Relaxed point defects in AlNSiC (Pmn21)

Each is one defect in a periodic cell, named by the atoms that it adds and removes. Nearby atoms may have rearranged, and its site needn't be the most stable one. Unless it was free, the lattice is the bulk crystal's, which may come from another functional.

Al in place of one N atom (Al17C16N15Si16, charge +1, atomic moments summing to 0.4 μB), loosely relaxed in r2SCAN+rVV10:
64
Lattice="-6.1677 5.341 5.0319 -6.1677 5.341 -5.0319 -6.1677 -5.341 5.0319" pbc="T T T"
Si -9.245 7.515 -2.506
Al -7.911 4.673 -2.317
C -9.241 2.267 -0.672
C -6.159 2.277 -0.693
C -3.064 2.289 -0.668
C -9.225 7.627 -0.66
N -10.804 4.844 -0.559
N -7.759 4.796 -0.429
Al -9.276 0.429 0.026
Al -6.168 0.439 0.044
Al -3.044 0.427 0.038
Si -7.695 3.04 0.011
Si -10.754 3.131 -0.016
Si -4.621 3.086 -0.041
Al -12.333 5.783 0.046
Si -10.787 8.449 -0.037
Al -9.293 5.804 0.056
Al -12.891 0.975 1.544
C -13.771 2.901 1.845
C -7.66 2.982 1.836
C -4.589 2.987 1.813
C -10.621 3.23 1.849
C -13.903 8.309 1.814
C -10.813 8.449 1.837
N -9.259 5.933 1.944
N -9.284 0.513 1.955
N -6.193 0.482 1.964
N -3.145 0.454 1.995
N -12.322 5.834 1.966
Al -7.797 4.84 2.406
Si -9.207 2.233 2.498
Si -6.136 2.2 2.496
Si -12.338 7.576 2.475
Si -9.25 7.631 2.498
Al -4.685 -0.467 2.57
Al -10.874 -0.358 2.555
Al -7.738 -0.426 2.563
Al -13.839 4.86 2.552
Al -10.742 5.007 2.593
Si -12.058 2.543 2.744
C -6.134 -3.014 4.335
N -7.801 4.742 4.289
N -16.894 4.782 4.345
C -9.261 2.263 4.359
C -6.151 2.276 4.356
N -10.816 -0.504 4.496
N -7.706 -0.51 4.494
C -12.301 2.372 4.528
N -13.881 4.841 4.468
N -10.778 4.856 4.511
Si -7.691 -2.237 4.977
Si -7.714 3.083 4.971
Al -12.355 0.45 5.054
Al -9.253 0.431 5.052
Si -13.886 3.148 5.052
Si -10.732 3.146 5.085
C -10.753 3.034 6.916
C -13.879 3.087 6.896
N -9.215 0.439 6.965
N -12.335 0.484 7.075
Al -10.724 -0.525 7.475
Si -9.244 2.158 7.528
Si -12.326 2.275 7.5
Al -12.341 0.333 9.426

Al in place of one N atom (Al17C16N15Si16, charge -1, atomic moments summing to 0.4 μB), loosely relaxed in r2SCAN+rVV10:
64
Lattice="-6.1677 5.341 5.0319 -6.1677 5.341 -5.0319 -6.1677 -5.341 5.0319" pbc="T T T"
Si -9.234 7.565 -2.528
Al -7.926 4.698 -2.353
C -9.275 2.279 -0.662
C -6.168 2.298 -0.681
C -3.062 2.28 -0.662
C -9.22 7.617 -0.673
N -10.795 4.88 -0.551
N -7.794 4.782 -0.449
Al -6.169 0.451 0.046
Si -7.721 3.06 0.015
Si -4.616 3.061 0.014
Si -10.795 3.153 -0.011
Si -10.774 8.446 -0.049
Al -9.301 0.431 0.05
Al -3.037 0.431 0.051
Al -12.337 5.795 0.061
Al -9.269 5.808 0.07
Al -12.34 0.506 1.723
C -7.702 2.98 1.846
C -4.633 2.98 1.845
C -13.95 3.179 1.844
C -10.717 3.184 1.844
C -13.919 8.304 1.822
C -10.754 8.307 1.822
N -9.215 0.487 1.977
N -6.169 0.491 1.966
N -3.122 0.486 1.978
N -12.336 5.849 1.984
N -9.233 5.862 1.956
Al -7.745 4.84 2.441
Si -9.269 2.226 2.503
Si -6.168 2.205 2.509
Si -9.218 7.543 2.501
Si -12.337 7.585 2.485
Al -7.678 -0.438 2.57
Al -4.66 -0.439 2.57
Si -12.332 2.526 2.566
Al -13.91 4.96 2.587
Al -10.762 4.962 2.588
Al -10.581 -0.639 2.676
C -6.168 -2.91 4.321
Al -12.339 0.437 4.33
N -16.857 4.757 4.335
N -7.816 4.756 4.334
C -9.284 2.276 4.358
C -6.168 2.286 4.369
C -12.336 2.418 4.436
N -7.711 -0.461 4.481
N -13.889 4.875 4.502
N -10.784 4.875 4.503
N -10.715 -0.557 4.58
Si -7.708 -2.189 5.021
Si -13.891 3.148 5.041
Si -10.781 3.147 5.041
Si -7.731 3.105 4.983
Al -9.238 0.468 5.101
C -13.893 3.073 6.885
C -10.779 3.072 6.885
N -9.272 0.518 6.986
N -12.336 0.502 7.339
Al -10.76 -0.501 7.474
Si -9.287 2.2 7.533
Si -12.336 2.282 7.517
Al -12.337 0.415 9.435

Al in place of one N atom (Al17C16N15Si16, charge -3, atomic moments summing to 0.3 μB), loosely relaxed in r2SCAN+rVV10:
64
Lattice="-6.1677 5.341 5.0319 -6.1677 5.341 -5.0319 -6.1677 -5.341 5.0319" pbc="T T T"
Al -7.551 4.701 -2.302
C -3.134 2.28 -0.752
C -9.28 2.262 -0.681
C -6.196 2.278 -0.698
C -9.258 7.651 -0.682
N -10.803 4.857 -0.565
N -7.798 4.754 -0.393
Al -9.298 0.424 0.022
Al -6.146 0.438 0.023
Al -2.934 0.46 0.019
Si -7.75 3.03 0.028
Si -10.807 3.114 -0.013
Si -4.643 3.082 -0.038
Al -12.341 5.763 0.035
Al -9.285 5.796 0.033
Si -10.81 8.47 -0.039
Al -13.471 1.426 1.69
C -14.218 3.227 1.702
C -4.76 3.031 1.82
C -10.641 3.195 1.821
C -13.909 8.319 1.812
C -10.814 8.436 1.818
N -9.184 0.467 1.901
N -6.15 0.471 1.944
C -7.713 2.961 1.852
N -9.255 5.897 1.929
N -3.092 0.562 1.995
N -12.328 5.839 1.961
Al -7.726 4.854 2.413
Si -9.276 7.611 2.448
Al -7.705 -0.453 2.511
Al -10.964 -0.277 2.539
Si -9.261 2.171 2.495
Si -6.21 2.184 2.495
Si -3.242 2.33 2.504
Al -13.898 4.901 2.534
Si -12.336 7.585 2.466
Al -4.6 -0.425 2.564
Al -10.756 4.938 2.575
Si -11.702 1.964 2.768
C -6.178 -2.978 4.29
N -7.724 4.722 4.281
N -7.707 -0.469 4.416
C -9.249 2.267 4.367
C -6.159 2.251 4.355
N -16.954 4.802 4.351
N -13.877 4.868 4.448
N -10.754 -0.561 4.548
C -12.273 2.388 4.491
N -10.728 4.881 4.503
Al -6.201 -4.935 4.941
Si -7.796 -2.202 4.936
Al -12.338 0.437 4.925
Si -13.861 3.142 4.972
Si -7.708 3.089 4.966
Al -9.257 0.423 5.061
Si -10.738 3.158 5.068
C -13.89 3.064 6.837
N -12.351 0.518 6.927
C -10.759 3.09 6.905
N -9.278 0.525 6.981
Al -10.822 -0.449 7.482
Si -9.264 2.219 7.528
Si -12.338 2.253 7.477

Al in place of one N atom (Al17C16N15Si16, charge -5, atomic moments summing to 0.4 μB), loosely relaxed in r2SCAN+rVV10:
64
Lattice="-6.1677 5.341 5.0319 -6.1677 5.341 -5.0319 -6.1677 -5.341 5.0319" pbc="T T T"
Al -7.209 4.611 -2.289
C -3.132 2.296 -0.773
C -9.27 2.263 -0.684
C -6.185 2.267 -0.686
C -9.257 7.66 -0.697
N -10.779 4.855 -0.577
N -7.737 4.735 -0.396
Al -9.319 0.424 0.037
Al -6.135 0.431 0.026
Al -2.937 0.49 0.017
Si -7.743 3.029 0.037
Si -10.805 3.097 -0.017
Si -4.64 3.103 -0.049
Al -12.322 5.753 0.037
Al -9.232 5.786 -0.011
Si -10.8 8.463 -0.044
Al -12.343 0.43 0.135
C -14.272 3.253 1.735
Al -13.749 1.351 1.825
C -4.858 3.129 1.804
C -10.692 3.166 1.812
C -13.886 8.291 1.802
C -10.763 8.36 1.794
N -9.175 0.45 1.921
N -6.188 0.472 1.94
N -3.337 0.755 1.895
C -7.764 2.953 1.864
N -9.224 5.858 1.911
N -12.318 5.826 1.961
Al -7.692 4.852 2.436
Si -9.25 7.58 2.435
Al -7.706 -0.47 2.534
Al -4.608 -0.387 2.548
Al -10.926 -0.325 2.496
Si -9.312 2.152 2.509
Si -6.248 2.19 2.488
Si -3.36 2.426 2.491
Al -13.908 4.917 2.541
Si -12.307 7.587 2.474
Al -10.745 4.914 2.553
Si -11.791 1.887 2.68
C -6.161 -3.005 4.294
C -6.155 2.24 4.345
N -7.692 4.733 4.306
N -16.94 4.787 4.342
N -7.679 -0.499 4.436
C -9.243 2.267 4.374
C -12.271 2.408 4.45
N -10.702 -0.548 4.543
N -13.878 4.883 4.452
N -10.718 4.879 4.473
Al -12.294 0.453 4.896
Si -7.771 -2.274 4.983
Si -13.853 3.146 4.956
Si -7.695 3.096 4.969
Si -10.742 3.161 5.045
Al -9.221 0.42 5.071
C -13.876 3.06 6.829
N -12.347 0.551 6.905
C -10.752 3.117 6.895
N -9.285 0.553 6.986
Al -10.842 -0.397 7.505
Si -9.249 2.247 7.524
Si -12.328 2.26 7.48

Al in place of one C atom (Al17C15N16Si16, charge -1), loosely relaxed in r2SCAN+rVV10:
64
Lattice="-6.1677 5.341 5.0319 -6.1677 5.341 -5.0319 -6.1677 -5.341 5.0319" pbc="T T T"
Al -7.67 4.903 -2.493
C -9.264 2.265 -0.697
C -6.165 2.261 -0.677
C -3.065 2.265 -0.697
C -9.334 7.654 -0.685
N -7.744 4.732 -0.566
N -10.784 4.89 -0.572
Si -10.766 3.154 -0.1
Al -6.165 0.417 0.025
Si -7.731 3.039 -0.041
Si -4.599 3.039 -0.041
Al -12.333 5.8 0.034
Al -9.21 5.808 0.019
Si -10.828 8.448 -0.027
Al -9.303 0.482 0.052
Al -3.027 0.482 0.052
C -13.916 3.091 1.736
C -10.749 3.09 1.735
N -12.333 0.429 1.761
C -7.703 3.036 1.822
C -4.626 3.037 1.822
C -13.862 8.386 1.836
C -10.803 8.386 1.835
N -9.24 5.849 1.94
N -9.281 0.522 1.974
N -6.165 0.502 1.952
N -3.049 0.522 1.974
N -12.333 5.837 1.963
Si -12.333 2.201 2.177
Al -10.827 -0.437 2.539
Si -6.164 2.229 2.484
Si -9.26 2.253 2.484
Si -3.07 2.253 2.485
Al -13.88 4.893 2.549
Al -10.786 4.892 2.548
Si -12.332 7.565 2.493
Si -9.267 7.571 2.495
Al -7.726 -0.403 2.562
Al -4.604 -0.403 2.563
Al -7.745 4.867 2.57
C -6.165 -3.011 4.317
Al -12.333 2.179 4.346
C -9.163 2.313 4.346
C -6.165 2.294 4.345
N -10.753 -0.608 4.466
N -7.715 -0.452 4.46
N -16.943 4.823 4.461
N -7.723 4.822 4.461
N -13.95 4.949 4.478
N -10.715 4.948 4.477
Al -6.165 -4.908 4.922
Si -7.731 -2.188 4.932
Si -7.67 3.106 5.005
Al -9.288 0.468 5.05
Si -14.063 3.237 5.078
Si -10.603 3.237 5.077
Al -12.333 0.125 5.226
C -13.928 3.103 6.934
C -10.737 3.104 6.934
N -9.258 0.508 6.971
N -12.333 0.434 7.122
Si -12.332 2.245 7.461
Si -9.231 2.231 7.527
Al -10.753 -0.473 7.602

Si in place of one N atom (Al16C16N15Si17, charge +1), loosely relaxed in r2SCAN+rVV10:
64
Lattice="-6.1677 5.341 5.0319 -6.1677 5.341 -5.0319 -6.1677 -5.341 5.0319" pbc="T T T"
Al -8.025 4.712 -2.308
C -9.258 2.284 -0.683
C -6.176 2.297 -0.695
C -3.081 2.295 -0.682
C -9.248 7.639 -0.68
N -10.826 4.863 -0.569
N -7.801 4.806 -0.434
Si -10.787 3.143 -0.055
Si -10.81 8.471 -0.058
Al -9.292 0.446 0.009
Al -3.072 0.438 0.036
Al -6.186 0.454 0.029
Si -7.716 3.068 0.006
Si -4.632 3.098 -0.039
Al -12.354 5.797 0.036
Al -9.316 5.817 0.056
Si -12.793 0.815 1.765
C -13.768 2.803 1.803
C -7.676 3.02 1.835
C -4.607 3.022 1.814
C -10.656 3.222 1.822
C -13.922 8.345 1.811
C -10.828 8.451 1.822
N -9.276 0.533 1.944
N -9.272 5.933 1.941
N -6.228 0.502 1.95
N -3.248 0.461 1.967
N -12.345 5.845 1.958
Al -7.768 4.884 2.43
Si -6.157 2.221 2.487
Si -3.112 2.155 2.506
Si -9.214 2.257 2.488
Al -13.861 4.88 2.544
Si -12.365 7.6 2.475
Si -9.257 7.63 2.485
Al -4.74 -0.465 2.556
Al -10.778 -0.399 2.58
Al -7.744 -0.421 2.559
Al -10.756 5.015 2.575
Si -12.085 2.569 2.701
C -6.142 -2.973 4.248
C -9.268 2.281 4.345
C -6.171 2.29 4.349
N -7.787 4.791 4.318
N -16.942 4.82 4.363
N -13.9 4.85 4.446
N -10.819 -0.493 4.484
N -7.727 -0.507 4.498
C -12.311 2.391 4.478
N -10.8 4.866 4.483
Si -7.685 -2.257 4.938
Al -12.383 0.46 5.007
Si -7.725 3.117 4.965
Si -13.906 3.154 5.023
Al -9.265 0.448 5.056
Si -10.745 3.159 5.057
C -10.768 3.046 6.881
C -13.9 3.1 6.864
N -9.236 0.444 6.964
N -12.352 0.513 6.983
Al -10.785 -0.482 7.49
Si -9.263 2.178 7.516
Si -12.339 2.274 7.453
Al -12.36 0.436 9.641

Si in place of one N atom (Al16C16N15Si17, charge +3), loosely relaxed in r2SCAN+rVV10:
64
Lattice="-6.1677 5.341 5.0319 -6.1677 5.341 -5.0319 -6.1677 -5.341 5.0319" pbc="T T T"
Al -7.885 4.783 -2.453
C -9.238 2.271 -0.663
C -6.157 2.267 -0.695
C -3.079 2.276 -0.674
C -9.237 7.632 -0.652
N -10.813 4.82 -0.548
N -7.705 4.83 -0.541
Al -9.263 0.433 0.031
Si -10.717 3.14 0.028
Si -7.684 3.057 -0.03
Si -4.632 3.068 -0.033
Al -9.28 5.795 0.016
Si -10.795 8.443 -0.033
Al -6.168 0.439 0.057
Al -3.061 0.423 0.058
Al -12.324 5.789 0.051
Si -12.86 1.236 1.267
C -13.811 2.895 1.841
C -7.673 2.99 1.808
C -4.598 2.997 1.816
C -13.885 8.363 1.818
C -10.809 8.435 1.835
C -10.63 3.223 1.888
N -9.269 5.917 1.917
N -9.279 0.518 1.962
N -6.194 0.491 1.969
N -3.178 0.465 2.007
N -12.323 5.844 1.968
Al -7.863 4.804 2.409
Si -9.202 2.237 2.517
Si -6.148 2.21 2.492
Si -3.119 2.168 2.542
Si -15.402 7.532 2.515
Si -12.338 7.581 2.483
Si -9.252 7.603 2.494
Al -10.731 -0.45 2.603
Al -4.697 -0.469 2.582
Al -7.719 -0.421 2.558
Al -13.823 4.896 2.577
Al -10.752 5.018 2.609
Si -12.089 2.566 2.739
N -7.817 4.736 4.304
C -9.258 2.259 4.378
C -6.156 2.28 4.353
N -16.914 4.797 4.39
C -6.151 -3.112 4.521
N -10.806 -0.507 4.51
N -7.697 -0.512 4.489
C -12.304 2.312 4.503
N -13.875 4.82 4.484
N -10.788 4.838 4.528
Si -7.76 -2.197 4.973
Si -7.713 3.074 4.977
Al -12.34 0.423 5.095
Al -9.236 0.442 5.069
Si -13.887 3.126 5.058
Si -10.741 3.129 5.093
C -10.779 3.016 6.947
C -13.869 3.067 6.924
N -9.188 0.46 6.979
N -12.339 0.449 7.152
Al -10.661 -0.54 7.488
Si -12.334 2.244 7.517
Al -12.368 0.25 9.204

Si in place of one N atom (Al16C16N15Si17, charge +5), loosely relaxed in r2SCAN+rVV10:
64
Lattice="-6.1677 5.341 5.0319 -6.1677 5.341 -5.0319 -6.1677 -5.341 5.0319" pbc="T T T"
Al -7.808 4.8 -2.428
C -9.249 2.261 -0.663
C -6.168 2.256 -0.687
C -3.088 2.261 -0.663
C -9.242 7.614 -0.662
N -10.798 4.834 -0.546
N -7.698 4.819 -0.532
Si -10.727 3.158 -0.09
Al -9.259 0.417 0.031
Al -3.079 0.416 0.031
Si -7.696 3.054 -0.025
Si -4.641 3.054 -0.025
Al -12.336 5.8 0.03
Al -9.255 5.788 0.022
Si -10.8 8.423 -0.039
Al -6.169 0.435 0.06
Si -12.337 1.583 1.22
C -13.797 2.926 1.838
C -10.875 2.926 1.838
C -7.735 2.984 1.82
C -4.602 2.984 1.82
C -13.87 8.377 1.827
C -10.802 8.377 1.827
N -9.281 5.836 1.929
N -9.276 0.473 1.959
N -6.169 0.486 1.97
N -3.061 0.472 1.959
N -12.336 5.836 1.951
Si -9.234 2.164 2.528
Si -6.168 2.208 2.495
Si -3.103 2.164 2.527
Al -7.839 4.794 2.455
Si -15.407 7.557 2.508
Si -12.336 7.577 2.49
Si -9.266 7.558 2.508
Al -10.697 -0.541 2.604
Al -7.699 -0.437 2.559
Al -4.639 -0.437 2.559
Al -13.88 5.003 2.571
Al -10.793 5.004 2.572
Si -12.336 2.907 2.963
C -6.168 2.285 4.349
C -6.169 -3.092 4.443
C -9.263 2.273 4.371
N -16.895 4.783 4.389
N -7.778 4.783 4.389
N -10.807 -0.522 4.5
N -7.706 -0.507 4.486
N -13.866 4.799 4.477
N -10.807 4.799 4.477
C -12.337 2.283 4.571
Si -7.778 -2.183 4.942
Si -7.705 3.082 4.993
Al -12.337 0.38 5.106
Al -9.25 0.446 5.053
Si -13.944 3.112 5.108
Si -10.728 3.111 5.109
C -13.896 3.042 6.946
C -10.777 3.042 6.946
N -9.224 0.494 6.962
N -12.337 0.446 7.152
Al -10.667 -0.547 7.487
Si -12.337 2.239 7.478
Al -12.336 0.249 9.221

Si in place of one N atom (Al16C16N15Si17, charge -1), loosely relaxed in r2SCAN+rVV10:
64
Lattice="-6.1677 5.341 5.0319 -6.1677 5.341 -5.0319 -6.1677 -5.341 5.0319" pbc="T T T"
Al -7.948 4.758 -2.366
C -9.271 2.276 -0.673
C -6.169 2.305 -0.685
C -3.066 2.276 -0.672
C -9.231 7.623 -0.684
N -10.811 4.857 -0.566
N -7.797 4.788 -0.454
Si -10.78 8.451 -0.053
Al -9.295 0.433 0.042
Al -3.042 0.433 0.042
Al -6.169 0.454 0.027
Si -10.802 3.124 -0.031
Si -7.726 3.069 0.007
Si -4.612 3.07 0.006
Al -12.337 5.792 0.052
Al -9.285 5.799 0.059
C -7.701 3 1.844
C -4.636 3 1.843
C -13.933 3.165 1.829
C -10.74 3.166 1.829
C -13.924 8.328 1.82
C -10.748 8.328 1.819
N -6.169 0.497 1.947
Si -12.336 0.456 1.956
N -9.162 0.496 1.962
N -3.175 0.496 1.961
N -12.336 5.858 1.973
N -9.234 5.856 1.953
Al -7.716 4.864 2.442
Si -9.264 2.224 2.487
Si -6.168 2.21 2.497
Si -3.074 2.224 2.487
Si -12.336 2.479 2.545
Si -9.226 7.549 2.49
Si -12.336 7.603 2.479
Al -7.663 -0.441 2.551
Al -4.674 -0.441 2.551
Al -13.907 4.955 2.567
Al -10.766 4.956 2.567
Al -10.558 -0.583 2.666
C -6.168 -3.004 4.286
C -9.273 2.282 4.348
N -16.915 4.792 4.338
N -7.757 4.792 4.338
C -6.169 2.283 4.362
C -12.336 2.397 4.413
N -7.694 -0.484 4.466
N -13.892 4.87 4.481
N -10.78 4.87 4.481
N -10.709 -0.552 4.577
Al -6.169 -4.93 4.757
Al -12.337 0.441 4.879
Si -7.703 -2.217 5.002
Si -13.89 3.145 5.02
Si -10.783 3.145 5.02
Si -7.725 3.11 4.98
Al -9.22 0.459 5.09
N -12.336 0.506 6.931
C -13.889 3.068 6.871
C -10.783 3.068 6.87
N -9.271 0.515 6.984
Al -10.789 -0.477 7.474
Si -12.336 2.244 7.467
Si -9.279 2.207 7.522

Si in place of one N atom (Al16C16N15Si17, charge +2, atomic moments summing to 0.5 μB), loosely relaxed in r2SCAN+rVV10:
64
Lattice="-6.1677 5.341 5.0319 -6.1677 5.341 -5.0319 -6.1677 -5.341 5.0319" pbc="T T T"
Al -7.983 4.703 -2.351
C -9.237 2.274 -0.674
C -6.157 2.277 -0.69
C -3.066 2.28 -0.673
C -9.233 7.633 -0.667
N -10.802 4.844 -0.557
N -7.741 4.815 -0.478
Al -9.27 0.436 0.023
Al -6.171 0.44 0.043
Al -3.064 0.425 0.041
Si -10.751 3.136 -0.024
Si -7.69 3.056 -0.004
Si -4.62 3.079 -0.034
Al -12.331 5.785 0.044
Al -9.287 5.807 0.046
Si -10.795 8.452 -0.041
Si -12.823 0.941 1.611
C -13.762 2.807 1.817
C -7.665 3.004 1.827
C -4.591 3.005 1.818
C -10.64 3.21 1.849
C -13.893 8.337 1.814
C -10.811 8.438 1.834
N -9.257 5.919 1.936
N -9.272 0.521 1.956
N -6.205 0.491 1.961
N -3.204 0.453 1.985
N -12.326 5.834 1.965
Al -7.791 4.846 2.43
Si -9.199 2.242 2.501
Si -6.143 2.21 2.492
Si -3.106 2.154 2.524
Si -12.341 7.58 2.483
Si -9.243 7.615 2.493
Al -4.715 -0.472 2.571
Al -10.759 -0.423 2.594
Al -7.728 -0.427 2.565
Al -13.834 4.876 2.558
Al -10.742 5.008 2.588
Si -12.071 2.57 2.737
C -6.128 -3 4.321
N -7.794 4.761 4.319
C -9.253 2.264 4.359
C -6.154 2.277 4.353
N -16.922 4.804 4.384
N -10.809 -0.503 4.499
N -7.707 -0.517 4.503
C -12.298 2.35 4.503
N -13.881 4.831 4.46
N -10.788 4.847 4.5
Si -7.692 -2.247 4.953
Si -13.89 3.139 5.042
Si -7.709 3.089 4.97
Al -12.349 0.441 5.072
Al -9.244 0.437 5.064
Si -10.729 3.142 5.075
C -10.755 3.031 6.906
C -13.877 3.083 6.889
N -9.208 0.437 6.975
N -12.335 0.486 7.074
Al -10.73 -0.514 7.501
Si -9.241 2.169 7.53
Si -12.323 2.269 7.482
Al -12.361 0.371 9.454

Si in place of one N atom (Al16C16N15Si17, charge +4, atomic moments summing to 0.5 μB), loosely relaxed in r2SCAN+rVV10:
64
Lattice="-6.1677 5.341 5.0319 -6.1677 5.341 -5.0319 -6.1677 -5.341 5.0319" pbc="T T T"
Al -7.86 4.768 -2.403
C -9.247 2.268 -0.659
C -6.164 2.265 -0.689
C -3.086 2.279 -0.675
C -9.236 7.619 -0.655
N -10.807 4.818 -0.547
N -7.702 4.824 -0.515
Al -9.26 0.43 0.036
Al -3.081 0.424 0.036
Si -10.733 3.135 0.006
Si -7.692 3.052 -0.016
Si -4.638 3.063 -0.028
Al -12.322 5.796 0.046
Al -9.275 5.787 0.029
Si -10.791 8.436 -0.036
Al -6.167 0.438 0.058
Si -12.897 1.317 1.185
C -13.821 2.931 1.831
C -7.692 2.987 1.825
C -4.599 2.988 1.818
C -13.876 8.371 1.828
C -10.805 8.408 1.83
C -10.7 3.141 1.879
N -9.273 5.882 1.932
N -9.283 0.507 1.967
N -6.173 0.491 1.969
N -3.108 0.47 1.986
N -12.324 5.841 1.964
Al -7.848 4.804 2.428
Al -7.705 -0.42 2.548
Si -9.214 2.22 2.528
Si -6.153 2.209 2.499
Si -3.117 2.173 2.542
Si -15.404 7.541 2.517
Si -12.336 7.574 2.489
Si -9.254 7.583 2.494
Al -10.684 -0.513 2.621
Al -4.669 -0.462 2.577
Al -13.837 4.934 2.581
Al -10.77 4.996 2.598
Si -12.171 2.629 2.779
C -9.252 2.279 4.381
C -6.155 2.285 4.356
N -16.89 4.787 4.382
N -7.776 4.775 4.357
C -6.173 -3.111 4.497
N -10.801 -0.509 4.513
N -7.699 -0.493 4.476
C -12.313 2.299 4.51
N -13.872 4.815 4.486
N -10.792 4.83 4.514
Si -7.778 -2.164 4.942
Si -7.7 3.083 4.993
Al -12.335 0.41 5.105
Al -9.234 0.459 5.065
Si -13.903 3.122 5.065
Si -10.738 3.127 5.094
C -10.78 3.024 6.944
C -13.879 3.06 6.923
N -9.189 0.477 6.971
N -12.328 0.448 7.149
Al -10.643 -0.548 7.477
Si -12.339 2.25 7.501
Al -12.318 0.254 9.168

N in place of one C atom (Al40C39N41Si40, charge +1), relaxed in r2SCAN+rVV10:
160
Lattice="12.3354 0 0 6.1677 5.341 -10.0638 6.1677 10.6819 5.0319" pbc="T T T"
C 10.793 8.394 -8.23
C 13.878 8.393 -8.23
C 16.966 8.393 -8.207
C 20.04 8.393 -8.207
N 9.253 5.842 -8.11
N 12.335 5.844 -8.111
N 15.417 5.842 -8.11
N 6.167 5.857 -8.07
Si 9.259 7.567 -7.588
Si 12.336 7.571 -7.581
Si 15.412 7.567 -7.588
Si 18.503 7.578 -7.609
Al 7.722 4.888 -7.522
Al 10.799 4.894 -7.519
Al 13.873 4.894 -7.519
Al 16.949 4.888 -7.522
Al 10.795 10.239 -7.522
Al 13.876 10.238 -7.521
Al 16.96 10.252 -7.534
Al 20.046 10.252 -7.534
C 9.232 7.621 -5.721
C 12.336 7.63 -5.714
C 15.441 7.621 -5.721
N 18.504 7.639 -5.723
C 12.336 12.97 -5.718
C 15.422 12.968 -5.718
C 18.504 12.973 -5.717
C 21.586 12.967 -5.718
N 10.796 4.842 -5.592
N 13.876 4.842 -5.592
N 7.705 4.863 -5.595
N 16.967 4.863 -5.595
N 10.789 10.178 -5.596
N 13.882 10.178 -5.595
N 16.981 10.164 -5.603
N 20.025 10.164 -5.603
Si 4.629 3.111 -5.064
Si 7.708 3.112 -5.064
Si 10.794 3.109 -5.064
Si 13.878 3.109 -5.064
Si 7.732 8.468 -5.067
Si 10.791 8.453 -5.064
Si 13.88 8.453 -5.065
Si 16.94 8.468 -5.067
Si 13.877 13.789 -5.066
Si 16.96 13.793 -5.066
Si 20.047 13.792 -5.067
Si 23.13 13.789 -5.067
Al 6.168 5.778 -5.006
Al 9.262 5.779 -4.997
Al 12.336 5.785 -4.999
Al 15.41 5.778 -4.997
Al 9.252 11.128 -5.004
Al 12.336 11.128 -5.003
Al 15.419 11.128 -5.003
Al 18.503 11.143 -4.997
C 4.627 3.055 -3.199
C 7.708 3.055 -3.199
C 10.794 3.052 -3.195
C 13.877 3.052 -3.196
C 7.695 8.387 -3.223
C 10.79 8.393 -3.203
C 13.88 8.393 -3.203
C 16.975 8.387 -3.223
C 10.795 13.733 -3.2
C 13.876 13.733 -3.2
C 16.961 13.734 -3.2
C 20.045 13.734 -3.2
N 9.253 5.84 -3.077
N 12.334 5.843 -3.073
N 15.416 5.84 -3.077
N 6.167 5.855 -3.1
N 9.248 11.181 -3.08
N 12.335 11.181 -3.078
N 15.422 11.181 -3.08
N 18.503 11.185 -3.079
Si 9.253 7.569 -2.556
Si 12.335 7.575 -2.551
Si 15.417 7.569 -2.556
Si 15.42 12.915 -2.55
Si 21.586 12.915 -2.551
Si 3.083 2.232 -2.549
Si 6.168 2.232 -2.548
Si 9.252 2.232 -2.549
Si 12.335 2.23 -2.549
Al 4.622 4.895 -2.488
Al 7.711 4.895 -2.488
Al 10.795 4.892 -2.482
Al 13.874 4.892 -2.482
Si 6.167 7.573 -2.543
Al 7.707 10.243 -2.486
Al 10.793 10.239 -2.486
Al 13.877 10.239 -2.486
Al 16.963 10.243 -2.486
Si 12.336 12.912 -2.55
Si 18.503 12.92 -2.547
C 3.081 2.293 -0.678
C 6.168 2.291 -0.681
C 9.255 2.293 -0.677
C 12.336 2.289 -0.675
C 6.168 7.632 -0.687
C 9.25 7.634 -0.693
C 12.336 7.634 -0.687
C 15.422 7.634 -0.693
C 9.256 12.978 -0.683
C 12.337 12.978 -0.683
C 15.417 12.978 -0.683
C 18.504 12.972 -0.68
N 4.628 4.842 -0.565
N 7.706 4.842 -0.565
N 10.793 4.839 -0.552
N 13.876 4.839 -0.552
N 7.71 10.182 -0.566
N 10.794 10.185 -0.562
N 13.878 10.184 -0.562
N 16.962 10.182 -0.565
Al 3.087 0.444 0.025
Al 6.168 0.445 0.026
Al 9.248 0.444 0.025
Al 12.335 0.444 0.033
Si 4.626 3.11 -0.035
Si 7.709 3.11 -0.035
Si 10.796 3.109 -0.031
Si 13.875 3.109 -0.03
Al 6.167 5.787 0.031
Al 9.248 5.79 0.025
Al 12.335 5.794 0.026
Al 15.421 5.79 0.024
Si 7.711 8.454 -0.035
Si 10.793 8.455 -0.037
Si 13.878 8.454 -0.037
Si 16.96 8.454 -0.035
Al 9.253 11.131 0.03
Al 12.336 11.13 0.029
Al 15.419 11.131 0.03
Al 18.504 11.128 0.031
C 7.709 8.392 1.829
C 10.792 8.394 1.829
C 13.878 8.394 1.829
C 16.962 8.392 1.829
N 6.167 5.84 1.953
N 9.249 5.843 1.952
N 12.335 5.847 1.952
N 15.42 5.842 1.952
N 9.25 11.184 1.957
N 12.335 11.185 1.955
N 15.419 11.184 1.957
N 18.502 11.182 1.958
Si 6.168 7.572 2.481
Si 9.251 7.576 2.48
Si 12.335 7.581 2.479
Si 15.42 7.576 2.48
Al 7.709 10.236 2.546
Al 10.793 10.238 2.544
Al 13.876 10.238 2.544
Al 16.961 10.236 2.546
N 7.708 10.183 4.477
N 10.793 10.181 4.47
N 13.877 10.181 4.47
N 16.963 10.183 4.477
